Relaxed crystal structures

CdZnSi2As4 (I-4), relaxed in r2SCAN+rVV10:
{"group": "I-4", "cell": {"a": 5.731, "c": 10.923}, "sites": [["Cd", "2a", 0, 0, 0], ["Zn", "2c", 0, 0.5, 0.25], ["Si", "2b", 0, 0, 0.5], ["Si", "2d", 0, 0.5, 0.75], ["As", "8g", 0.2238, 0.2391, 0.6301]]}

ZnAs2 (P21/c), relaxed in r2SCAN+rVV10:
{"group": "P2_1/c", "cell": {"a": 9.221, "b": 7.656, "c": 7.981, "beta": 102.5}, "sites": [["Zn", "4e", 0.0821, 0.7495, 0.3943], ["Zn", "4e", 0.3889, 0.1, 0.2235], ["As", "4e", 0.0664, 0.2571, 0.3926], ["As", "4e", 0.2374, 0.0129, 0.4324], ["As", "4e", 0.2444, 0.493, 0.4368], ["As", "4e", 0.3858, 0.4237, 0.219]]}

CdZnAs4 (P21/c), relaxed in r2SCAN+rVV10:
{"group": "P2_1/c", "cell": {"a": 9.576, "b": 7.889, "c": 8.111, "beta": 102.19}, "sites": [["Cd", "4e", 0.085, 0.7493, 0.3904], ["Zn", "4e", 0.3947, 0.102, 0.2252], ["As", "4e", 0.088, 0.26, 0.4019], ["As", "4e", 0.2496, 0.0223, 0.4372], ["As", "4e", 0.2593, 0.4866, 0.4377], ["As", "4e", 0.3944, 0.4184, 0.2196]]}

ZnSi7As2 (I-4m2), relaxed in r2SCAN+rVV10:
{"group": "I-4m2", "cell": {"a": 3.86, "c": 27.543}, "sites": [["Zn", "2a", 0, 0, 0], ["As", "4f", 0, 0.5, 0.0522], ["Si", "4e", 0, 0, 0.3967], ["Si", "4f", 0, 0.5, 0.6519], ["Si", "4e", 0, 0, 0.2009], ["Si", "2c", 0, 0.5, 0.25]]}

Si3As11 (Pm), relaxed in r2SCAN+rVV10:
{"group": "Pm", "cell": {"a": 18.862, "b": 3.646, "c": 19.189, "beta": 90.26}, "sites": [["Si", "1a", 0, 0, 0.0609], ["Si", "1b", 0.1673, 0.5, 0.062], ["Si", "1a", 0.3336, 0, 0.0607], ["Si", "1b", 0.5003, 0.5, 0.0583], ["Si", "1a", 0.667, 0, 0.0583], ["Si", "1b", 0.833, 0.5, 0.0598], ["Si", "1a", -0.0003, 0, 0.9384], ["Si", "1b", 0.1662, 0.5, 0.9395], ["Si", "1a", 0.3329, 0, 0.9383], ["Si", "1b", 0.499, 0.5, 0.9358], ["Si", "1a", 0.6664, 0, 0.9358], ["Si", "1b", 0.8336, 0.5, 0.9373], ["As", "1a", 0.1114, 0, 0.1184], ["As", "1b", 0.2792, 0.5, 0.1184], ["As", "1a", 0.446, 0, 0.1157], ["As", "1b", 0.6117, 0.5, 0.115], ["As", "1a", 0.7778, 0, 0.1166], ["As", "1b", 0.9442, 0.5, 0.1171], ["As", "1a", 0.111, 0, 0.8825], ["As", "1b", 0.2767, 0.5, 0.8821], ["As", "1a", 0.4429, 0, 0.8791], ["As", "1b", 0.6103, 0.5, 0.8792], ["As", "1a", 0.7781, 0, 0.8801], ["As", "1b", 0.9448, 0.5, 0.8806], ["As", "1a", 0.2315, 0, 0.5898], ["As", "1a", 0.4787, 0, 0.5801], ["As", "1a", 0.7321, 0, 0.5711], ["As", "1a", 0.9834, 0, 0.5868], ["As", "1b", 0.1427, 0.5, 0.59], ["As", "1b", 0.3901, 0.5, 0.5855], ["As", "1b", 0.6429, 0.5, 0.5701], ["As", "1b", 0.8947, 0.5, 0.5819], ["As", "1a", 0.0161, 0, 0.7121], ["As", "1a", 0.27, 0, 0.7134], ["As", "1a", 0.5233, 0, 0.7014], ["As", "1a", 0.7625, 0, 0.697], ["As", "1b", 0.1056, 0.5, 0.7137], ["As", "1b", 0.3596, 0.5, 0.7113], ["As", "1b", 0.6121, 0.5, 0.6955], ["As", "1b", 0.8513, 0.5, 0.7033], ["As", "1b", 0.0138, 0.5, 0.4213], ["As", "1b", 0.2699, 0.5, 0.4244], ["As", "1b", 0.5176, 0.5, 0.4103], ["As", "1b", 0.7662, 0.5, 0.4072], ["As", "1a", 0.1027, 0, 0.4268], ["As", "1a", 0.3587, 0, 0.4186], ["As", "1a", 0.6063, 0, 0.4079], ["As", "1a", 0.8548, 0, 0.4101], ["As", "1b", 0.2288, 0.5, 0.302], ["As", "1b", 0.476, 0.5, 0.2877], ["As", "1b", 0.7299, 0.5, 0.2829], ["As", "1b", 0.9865, 0.5, 0.2944], ["As", "1a", 0.1401, 0, 0.3036], ["As", "1a", 0.3866, 0, 0.2922], ["As", "1a", 0.6404, 0, 0.2834], ["As", "1a", 0.8971, 0, 0.2881]]}

Si2As11 (P2/m), relaxed in r2SCAN+rVV10:
{"group": "P2/m", "cell": {"a": 13.807, "b": 3.661, "c": 24.303, "beta": 93.66}, "sites": [["Si", "2m", 0.0039, 0, 0.0483], ["Si", "2n", 0.2292, 0.5, 0.0525], ["Si", "2n", 0.2216, 0.5, 0.957], ["Si", "2m", 0.4197, 0, 0.0123], ["As", "2m", 0.1594, 0, 0.0974], ["As", "2n", 0.9309, 0.5, 0.0928], ["As", "2n", 0.3993, 0.5, 0.0739], ["As", "2m", 0.3165, 0, 0.9282], ["As", "2m", 0.195, 0, 0.5495], ["As", "2m", 0.5286, 0, 0.5493], ["As", "2m", 0.8617, 0, 0.5491], ["As", "2n", 0.3158, 0.5, 0.5493], ["As", "2n", 0.6494, 0.5, 0.5493], ["As", "2n", 0.9826, 0.5, 0.5493], ["As", "2n", 0.1655, 0.5, 0.6814], ["As", "2n", 0.4965, 0.5, 0.6789], ["As", "2n", 0.8292, 0.5, 0.6788], ["As", "2m", 0.0446, 0, 0.6796], ["As", "2m", 0.3755, 0, 0.6795], ["As", "2m", 0.7087, 0, 0.6806], ["As", "2n", 0.2226, 0.5, 0.7801], ["As", "2n", 0.5515, 0.5, 0.7778], ["As", "2n", 0.887, 0.5, 0.7771], ["As", "2m", 0.344, 0, 0.7787], ["As", "2m", 0.6731, 0, 0.7792], ["As", "2m", 1.0083, 0, 0.7777]]}

SiAs5 (P2/m), relaxed in r2SCAN+rVV10:
{"group": "P2/m", "cell": {"a": 20.061, "b": 3.617, "c": 24.345, "beta": 94.09}, "sites": [["Si", "2m", 0.0524, 0, 0.9855], ["Si", "2n", 0.4484, 0.5, 0.0154], ["Si", "2n", 0.1774, 0.5, 0.946], ["Si", "2m", 0.3254, 0, 0.0542], ["Si", "2n", 0.1835, 0.5, 0.0429], ["Si", "2m", 0.3189, 0, 0.9576], ["As", "2n", 0.0616, 0.5, 0.9237], ["As", "2m", 0.4409, 0, 0.0776], ["As", "2m", 0.1181, 0, 0.0706], ["As", "2n", 0.384, 0.5, 0.9298], ["As", "2m", 0.2219, 0, 0.8985], ["As", "2n", 0.2812, 0.5, 0.1017], ["As", "2m", 0.0236, 0, 0.5487], ["As", "2m", 0.2761, 0, 0.5522], ["As", "2m", 0.5257, 0, 0.5481], ["As", "2m", 0.7727, 0, 0.5448], ["As", "2n", 0.108, 0.5, 0.5502], ["As", "2n", 0.3604, 0.5, 0.5514], ["As", "2n", 0.6098, 0.5, 0.5462], ["As", "2n", 0.8569, 0.5, 0.5457], ["As", "2n", 0.2442, 0.5, 0.6837], ["As", "2n", 0.4922, 0.5, 0.6836], ["As", "2n", 0.7404, 0.5, 0.6753], ["As", "2n", 0.9924, 0.5, 0.6741], ["As", "2m", 0.16, 0, 0.6809], ["As", "2m", 0.4081, 0, 0.6853], ["As", "2m", 0.6567, 0, 0.6789], ["As", "2m", 0.908, 0, 0.6734], ["As", "2n", 0.0355, 0.5, 0.7721], ["As", "2n", 0.2918, 0.5, 0.7812], ["As", "2n", 0.5444, 0.5, 0.7795], ["As", "2n", 0.7939, 0.5, 0.7708], ["As", "2m", 0.12, 0, 0.7754], ["As", "2m", 0.3765, 0, 0.7824], ["As", "2m", 0.6286, 0, 0.7771], ["As", "2m", 0.8779, 0, 0.7704]]}

SiAs2 (Pbam), no spin, relaxed in r2SCAN+rVV10:
{"group": "Pbam", "cell": {"a": 10.147, "b": 15.017, "c": 3.651}, "sites": [["Si", "4g", 0.1897, 0.2638, 0], ["Si", "4h", 0.4083, 0.1453, 0.5], ["As", "4g", 0.0976, 0.1137, 0], ["As", "4h", 0.2271, 0.0441, 0.5], ["As", "4h", 0.3335, 0.2938, 0.5], ["As", "4g", 0.5478, 0.1099, 0]]}

SiAs (C2/m), no spin, relaxed in r2SCAN+rVV10:
{"group": "C2/m", "cell": {"a": 14.073, "b": 3.657, "c": 7.494, "beta": 104.13}, "sites": [["Si", "4i", 0.0842, 0, 0.0326], ["Si", "4i", 0.5205, 0, 0.3584], ["As", "4i", 0.1309, 0, 0.3579], ["As", "4i", 0.3663, 0, 0.1262]]}

SiAs (P21/m), relaxed in r2SCAN:
{"group": "P2_1/m", "cell": {"a": 15.192, "b": 3.666, "c": 9.832, "beta": 133.42}, "sites": [["Si", "2e", 0.7488, 0.75, 0.0528], ["Si", "2e", 0.9853, 0.25, 0.18], ["Si", "2e", 0.8321, 0.25, 0.8532], ["Si", "2e", 0.564, 0.75, 0.9719], ["As", "2e", 0.8687, 0.25, 0.259], ["As", "2e", 0.7008, 0.75, 0.7626], ["As", "2e", 0.1226, 0.75, 0.335], ["As", "2e", 0.5666, 0.75, 0.2213]]}
